Relaxed structures: Mg6Si2N

Films of Mg6Si2N with (111) faces were cut to different thicknesses. Each has the bulk's composition, and bare surfaces. Indices refer to the conventional cell of the ordered crystal (Fm-3m). The in-plane lattice was held at the bulk's, and all atoms relaxed.

Mg6Si2N (Fm-3m), relaxed in r2SCAN (our DFT code):
{"group": "Fm-3m", "cell": {"a": 8.462}, "sites": [["Mg", "24e", 0, 0, 0.2464], ["N", "4a", 0, 0, 0], ["Si", "8c", 0.25, 0.25, 0.25]]}

Mg6Si2N (Fm-3m), relaxed in PBEsol (our DFT code):
{"group": "Fm-3m", "cell": {"a": 8.45}, "sites": [["Mg", "24e", 0, 0, 0.2471], ["N", "4a", 0, 0, 0], ["Si", "8c", 0.25, 0.25, 0.25]]}

Mg6Si2N (Fm-3m), relaxed in BEEF-vdW (VASP):
{"group": "Fm-3m", "cell": {"a": 8.494}, "sites": [["Mg", "24e", 0, 0, 0.2475], ["N", "4a", 0, 0, 0], ["Si", "8c", 0.25, 0.25, 0.25]]}

The (111) surface of Mg6Si2N (Fm-3m), 4.9 Å film, relaxed in r2SCAN (our DFT code):
9
Lattice="5.9833 0 0 -2.9916 5.1817 0 0 0 15.4394" pbc="T T F"
Si 0 0 6.488
Mg 2.992 0.034 6.562
Mg 1.525 2.574 6.562
Mg 4.458 2.574 6.562
N 0 3.454 7.72
Mg 0 1.694 8.877
Mg -1.525 4.335 8.877
Mg 1.525 4.335 8.877
Si 2.992 1.727 8.952

The (111) surface of Mg6Si2N (Fm-3m), 4.9 Å film, relaxed in PBEsol (our DFT code):
9
Lattice="5.9751 0 0 -2.9876 5.1746 0 0 0 15.4394" pbc="T T F"
Si 0 0 6.496
Mg 2.988 0.033 6.552
Mg 1.523 2.571 6.552
Mg 4.453 2.571 6.552
N 0 3.45 7.72
Mg 0 1.692 8.887
Si 2.988 1.725 8.943
Mg -1.523 4.329 8.887
Mg 1.523 4.329 8.887

The (111) surface of Mg6Si2N (Fm-3m), 4.9 Å film, relaxed in BEEF-vdW (VASP):
9
Lattice="6.006 0 0 -3.003 5.2014 0 0 0 15.4394" pbc="T T F"
Si 0 0 6.469
Mg 3.003 0.038 6.543
Mg 1.535 2.581 6.543
Mg 4.471 2.581 6.543
N 0 3.468 7.72
Mg 0 1.695 8.896
Mg -1.535 4.354 8.896
Mg 1.535 4.354 8.896
Si 3.003 1.734 8.97

The (111) surface of Mg6Si2N (Fm-3m), 9.8 Å film, relaxed in r2SCAN (our DFT code):
18
Lattice="5.9833 0 0 -2.9916 5.1817 0 0 0 20.3181" pbc="T T F"
Si 0 0 6.425
Mg 2.992 0.019 6.59
Mg 1.512 2.581 6.59
Mg 4.471 2.581 6.59
N 0 3.454 7.702
Mg 0 1.73 8.93
Si 2.992 1.727 8.896
Mg -1.494 4.317 8.93
Mg 1.494 4.317 8.93
Mg 1.498 0.865 11.388
Mg 4.485 0.865 11.388
Si 0 3.454 11.423
Mg 2.992 3.452 11.388
N 2.992 1.727 12.616
Mg -1.479 2.6 13.728
Mg 1.479 2.6 13.728
Mg 0 5.163 13.728
Si 0 0 13.893

The (111) surface of Mg6Si2N (Fm-3m), 9.8 Å film, relaxed in PBEsol (our DFT code):
18
Lattice="5.9751 0 0 -2.9876 5.1746 0 0 0 20.3181" pbc="T T F"
Si 0 0 6.449
Mg 2.988 0.023 6.579
Mg 1.514 2.576 6.579
Mg 4.461 2.576 6.579
N 0 3.45 7.701
Mg 0 1.727 8.933
Si 2.988 1.725 8.903
Mg -1.492 4.311 8.933
Mg 1.492 4.311 8.933
Mg 1.496 0.863 11.385
Mg 4.48 0.863 11.385
Si 0 3.45 11.415
Mg 2.988 3.448 11.385
N 2.988 1.725 12.617
Mg -1.474 2.599 13.739
Mg 1.474 2.599 13.739
Mg 0 5.151 13.739
Si 0 0 13.869

The (111) surface of Mg6Si2N (Fm-3m), 9.8 Å film, relaxed in BEEF-vdW (VASP):
18
Lattice="6.006 0 0 -3.003 5.2014 0 0 0 20.3181" pbc="T T F"
Si 0 0 6.41
Mg 3.003 0.029 6.556
Mg 1.526 2.586 6.556
Mg 4.48 2.586 6.556
N 0 3.468 7.679
Mg 0 1.732 8.927
Si 3.003 1.734 8.904
Mg -1.503 4.335 8.927
Mg 1.503 4.335 8.927
Mg 1.5 0.866 11.391
Mg 4.506 0.866 11.391
Si 0 3.468 11.414
Mg 3.003 3.469 11.391
N 3.003 1.734 12.639
Mg -1.477 2.615 13.762
Mg 1.477 2.615 13.762
Mg 0 5.173 13.762
Si 0 0 13.908

The (111) surface of Mg6Si2N (Fm-3m), 14.6 Å film, relaxed in r2SCAN (our DFT code):
27
Lattice="5.9833 0 0 -2.9916 5.1817 0 0 0 25.1968" pbc="T T F"
Si 0 0 6.436
Mg 2.992 0.023 6.582
Mg 1.516 2.579 6.582
Mg 4.467 2.579 6.582
N 0 3.454 7.666
Si 2.992 1.727 8.889
Mg 0 1.755 8.937
Mg -1.472 4.304 8.937
Mg 1.472 4.304 8.937
Si 0 3.454 11.333
Mg 1.505 0.869 11.405
Mg 4.478 0.869 11.405
Mg 2.992 3.444 11.405
N 2.992 1.727 12.598
Mg 2.992 0.01 13.792
Mg 1.505 2.586 13.792
Mg 4.478 2.586 13.792
Si 0 0 13.864
Mg 0 1.699 16.259
Si 2.992 1.727 16.308
Mg -1.52 4.332 16.259
Mg 1.52 4.332 16.259
N 0 0 17.531
Mg 1.516 0.875 18.615
Mg 4.467 0.875 18.615
Mg 2.992 3.431 18.615
Si 0 3.454 18.761

The (111) surface of Mg6Si2N (Fm-3m), 14.6 Å film, relaxed in PBEsol (our DFT code):
27
Lattice="5.9751 0 0 -2.9876 5.1746 0 0 0 25.1968" pbc="T T F"
Si 0 0 6.462
Mg 2.988 0.028 6.572
Mg 1.518 2.573 6.572
Mg 4.457 2.573 6.572
N 0 3.45 7.666
Si 2.988 1.725 8.901
Mg 0 1.75 8.94
Mg -1.472 4.299 8.94
Mg 1.472 4.299 8.94
Si 0 3.45 11.332
Mg 1.5 0.866 11.401
Mg 4.475 0.866 11.401
Mg 2.988 3.442 11.401
N 2.988 1.725 12.598
Mg 2.988 0.007 13.796
Mg 1.5 2.584 13.796
Mg 4.475 2.584 13.796
Si 0 0 13.865
Mg 0 1.699 16.257
Si 2.988 1.725 16.296
Mg -1.516 4.325 16.257
Mg 1.516 4.325 16.257
N 0 0 17.531
Mg 1.518 0.876 18.625
Mg 4.457 0.876 18.625
Mg 2.988 3.422 18.625
Si 0 3.45 18.735

The (111) surface of Mg6Si2N (Fm-3m), 14.6 Å film, relaxed in BEEF-vdW (VASP):
27
Lattice="6.006 0 0 -3.003 5.2014 0 0 0 25.1968" pbc="T T F"
Si 0 0 6.403
Mg 3.003 0.033 6.529
Mg 1.53 2.584 6.529
Mg 4.476 2.584 6.529
N 0 3.468 7.624
Si 3.003 1.734 8.88
Mg 0 1.755 8.916
Mg -1.483 4.324 8.916
Mg 1.483 4.324 8.916
Si 0 3.468 11.32
Mg 1.504 0.869 11.393
Mg 4.502 0.869 11.393
Mg 3.003 3.464 11.393
N 3.003 1.734 12.598
Mg 3.003 0.003 13.803
Mg 1.504 2.599 13.803
Mg 4.502 2.599 13.803
Si 0 0 13.877
Mg 0 1.712 16.281
Si 3.003 1.734 16.317
Mg -1.52 4.345 16.281
Mg 1.52 4.345 16.281
N 0 0 17.573
Mg 1.53 0.883 18.668
Mg 4.476 0.883 18.668
Mg 3.003 3.435 18.668
Si 0 3.468 18.793

The (111) surface of Mg6Si2N (Fm-3m), 19.5 Å film, relaxed in r2SCAN (our DFT code):
36
Lattice="5.9833 0 0 -2.9916 5.1817 0 0 0 30.0755" pbc="T T F"
Si 0 0 6.425
Mg 2.992 0.021 6.574
Mg 1.514 2.58 6.574
Mg 4.469 2.58 6.574
N 0 3.454 7.667
Si 2.992 1.727 8.876
Mg 0 1.752 8.932
Mg -1.474 4.305 8.932
Mg 1.474 4.305 8.932
Si 0 3.454 11.344
Mg 1.504 0.868 11.404
Mg 4.48 0.868 11.404
Mg 2.992 3.446 11.404
N 2.992 1.727 12.572
Si 0 0 13.836
Mg 2.992 0.029 13.803
Mg 1.521 2.576 13.803
Mg 4.462 2.576 13.803
Si 2.992 1.727 16.24
Mg 0 1.698 16.273
Mg -1.521 4.333 16.273
Mg 1.521 4.333 16.273
N 0 0 17.503
Mg 1.488 0.859 18.671
Mg 4.495 0.859 18.671
Si 0 3.454 18.732
Mg 2.992 3.463 18.671
Mg -1.474 2.603 21.144
Mg 1.474 2.603 21.144
Mg 0 5.156 21.144
Si 0 0 21.2
N 0 3.454 22.408
Mg 0 1.706 23.501
Mg -1.514 4.329 23.501
Mg 1.514 4.329 23.501
Si 2.992 1.727 23.65

The (111) surface of Mg6Si2N (Fm-3m), 19.5 Å film, relaxed in PBEsol (our DFT code):
36
Lattice="5.9751 0 0 -2.9876 5.1746 0 0 0 30.0755" pbc="T T F"
Si 0 0 6.455
Mg 2.988 0.026 6.568
Mg 1.516 2.575 6.568
Mg 4.459 2.575 6.568
N 0 3.45 7.672
Mg 0 1.747 8.938
Si 2.988 1.725 8.892
Mg -1.474 4.301 8.938
Mg 1.474 4.301 8.938
Si 0 3.45 11.348
Mg 1.499 0.865 11.404
Mg 4.476 0.865 11.404
Mg 2.988 3.444 11.404
N 2.988 1.725 12.577
Si 0 0 13.838
Mg 2.988 0.024 13.807
Mg 1.514 2.575 13.807
Mg 4.461 2.575 13.807
Si 2.988 1.725 16.238
Mg 0 1.701 16.268
Mg -1.514 4.324 16.268
Mg 1.514 4.324 16.268
N 0 0 17.498
Mg 1.489 0.86 18.672
Mg 4.486 0.86 18.672
Si 0 3.45 18.727
Mg 2.988 3.456 18.672
Mg -1.474 2.599 21.137
Mg 1.474 2.599 21.137
Mg 0 5.152 21.137
Si 0 0 21.184
N 0 3.45 22.403
Mg 0 1.699 23.507
Mg -1.516 4.325 23.507
Mg 1.516 4.325 23.507
Si 2.988 1.725 23.62

The (111) surface of Mg6Si2N (Fm-3m), 19.5 Å film, relaxed in BEEF-vdW (VASP):
36
Lattice="6.006 0 0 -3.003 5.2014 0 0 0 30.0755" pbc="T T F"
Si 0 0 6.389
Mg 3.003 0.031 6.519
Mg 1.528 2.585 6.519
Mg 4.478 2.585 6.519
N 0 3.468 7.624
Si 3.003 1.734 8.863
Mg 0 1.752 8.908
Mg -1.486 4.325 8.908
Mg 1.486 4.325 8.908
Si 0 3.468 11.325
Mg 1.503 0.868 11.386
Mg 4.503 0.868 11.386
Mg 3.003 3.466 11.386
N 3.003 1.734 12.566
Si 0 0 13.83
Mg 3.003 0.02 13.806
Mg 1.519 2.591 13.806
Mg 4.487 2.591 13.806
Si 3.003 1.734 16.245
Mg 0 1.714 16.27
Mg -1.519 4.344 16.27
Mg 1.519 4.344 16.27
N 0 0 17.509
Mg 1.5 0.866 18.689
Mg 4.506 0.866 18.689
Mg 3.003 3.469 18.689
Si 0 3.468 18.751
Si 0 0 21.212
Mg -1.486 2.61 21.168
Mg 1.486 2.61 21.168
Mg 0 5.183 21.168
N 0 3.468 22.451
Mg 0 1.703 23.556
Mg -1.528 4.35 23.556
Mg 1.528 4.35 23.556
Si 3.003 1.734 23.687
